Relaxed structures: I41/amd Sn(100) on P6/mmm ScB2(10-11)

3 cells of Sn(100) on 4 of ScB2(10-11), with [001] along [1-210]; the film is strained by +1.8% and −1.3% in the plane and −0.4% along its normal. The learned potential PET-MAD placed the film on the substrate, for up to three pairs of terminations. DFT then relaxed up to 6 Å on each side of the interface, with the rest of the substrate held and the rest of the film rigid, and the same atoms of each slab alone.

The interface (B48Sc24Sn24), relaxed in r2SCAN+rVV10:
96
Lattice="3.1433 0 0 0 17.8294 0 0 0 35.84" pbc="T T F"
B 0.003 2.534 6.912
B 1.575 6.991 6.912
B 0.003 11.449 6.912
B 1.575 15.906 6.912
Sc 1.572 0.629 7.004
Sc 0 5.087 7.004
Sc 1.572 9.544 7.004
Sc 0 14.001 7.004
B 1.575 3.102 7.37
B 0.003 7.56 7.37
B 1.575 12.017 7.37
B 0.003 16.474 7.37
B 1.573 4.272 8.84
B 0.001 8.729 8.84
B 1.573 13.187 8.84
B 0.001 17.644 8.84
Sc 0 2.298 9.262
Sc 1.572 6.755 9.262
Sc 0 11.213 9.262
Sc 1.572 15.67 9.262
B 1.571 0.341 9.548
B 3.143 4.798 9.548
B 1.571 9.255 9.548
B 3.143 13.713 9.548
B 1.573 1.428 11.007
B 0.001 5.885 11.007
B 1.573 10.343 11.007
B 0.001 14.8 11.007
Sc 1.571 3.941 11.358
Sc 3.143 8.399 11.358
Sc 1.571 12.856 11.358
Sc 3.143 17.313 11.358
B 0 1.976 11.714
B 1.572 6.433 11.714
B 0 10.89 11.714
B 1.572 15.348 11.714
B 0 3.084 13.151
B 1.572 7.541 13.151
B 0 11.999 13.151
B 1.572 16.456 13.151
Sc 1.572 1.133 13.528
Sc 3.142 5.596 13.524
Sc 1.569 10.047 13.525
Sc 3.142 14.506 13.509
B 1.571 3.635 13.868
B 3.141 8.092 13.876
B 1.57 12.551 13.854
B 0 17.01 13.869
B 0.002 0.287 15.327
B 1.57 4.737 15.31
B 3.138 9.209 15.321
B 1.568 13.658 15.278
Sc 0 2.79 15.645
Sc 3.139 11.723 15.621
Sc 1.57 16.183 15.637
Sc 1.568 7.268 15.673
B 1.575 0.822 16.047
B 3.141 5.273 16.018
B 1.565 9.758 16.036
B 3.14 14.202 15.981
B 3.138 6.406 17.419
B 1.561 10.904 17.444
B 3.14 15.321 17.358
B 1.576 1.951 17.453
Sc 1.569 4.452 17.848
Sc 1.562 13.386 17.817
Sc 3.131 8.944 17.887
Sc 0.014 17.791 17.941
B 0.009 2.491 18.013
B 1.564 6.965 18.037
B 3.13 11.471 17.984
B 1.568 15.818 17.97
Sn 3.124 6.443 19.988
Sn 0.007 3.396 20.293
Sn 3.074 12.412 20.318
Sn 1.634 15.454 20.285
Sn 1.567 9.685 20.441
Sn 1.828 0.649 20.712
Sn 0.276 6.613 23.238
Sn 0.249 0.585 23.337
Sn 0.294 3.606 23.287
Sn 0.846 9.566 23.29
Sn 0.195 12.529 23.272
Sn 0.872 15.47 23.275
Sn 2.237 0.65 26.197
Sn 1.931 3.619 26.197
Sn 2.237 6.593 26.197
Sn 1.931 9.563 26.197
Sn 2.237 12.536 26.197
Sn 1.931 15.506 26.197
Sn 0.477 0.659 28.938
Sn 0.52 3.63 28.936
Sn 0.477 6.602 28.938
Sn 0.52 9.573 28.936
Sn 0.477 12.545 28.938
Sn 0.52 15.516 28.936

The strained slab of I41/amd Sn(100) alone (Sn24), relaxed in r2SCAN+rVV10:
24
Lattice="3.1433 0 0 0 17.8294 0 0 0 21.6" pbc="T T F"
Sn 2.015 0.628 6.615
Sn 2.028 3.599 6.615
Sn 2.014 6.571 6.615
Sn 2.029 9.543 6.614
Sn 2.015 12.514 6.615
Sn 2.029 15.486 6.615
Sn 0.339 0.624 9.325
Sn 0.566 3.596 9.324
Sn 0.336 6.567 9.325
Sn 0.569 9.538 9.324
Sn 0.336 12.509 9.325
Sn 0.566 15.481 9.324
Sn 2.183 0.621 12.269
Sn 1.877 3.591 12.269
Sn 2.183 6.564 12.269
Sn 1.877 9.534 12.269
Sn 2.183 12.507 12.269
Sn 1.877 15.477 12.269
Sn 0.423 0.63 15.01
Sn 0.466 3.601 15.009
Sn 0.423 6.574 15.01
Sn 0.466 9.544 15.009
Sn 0.423 12.517 15.01
Sn 0.466 15.487 15.009
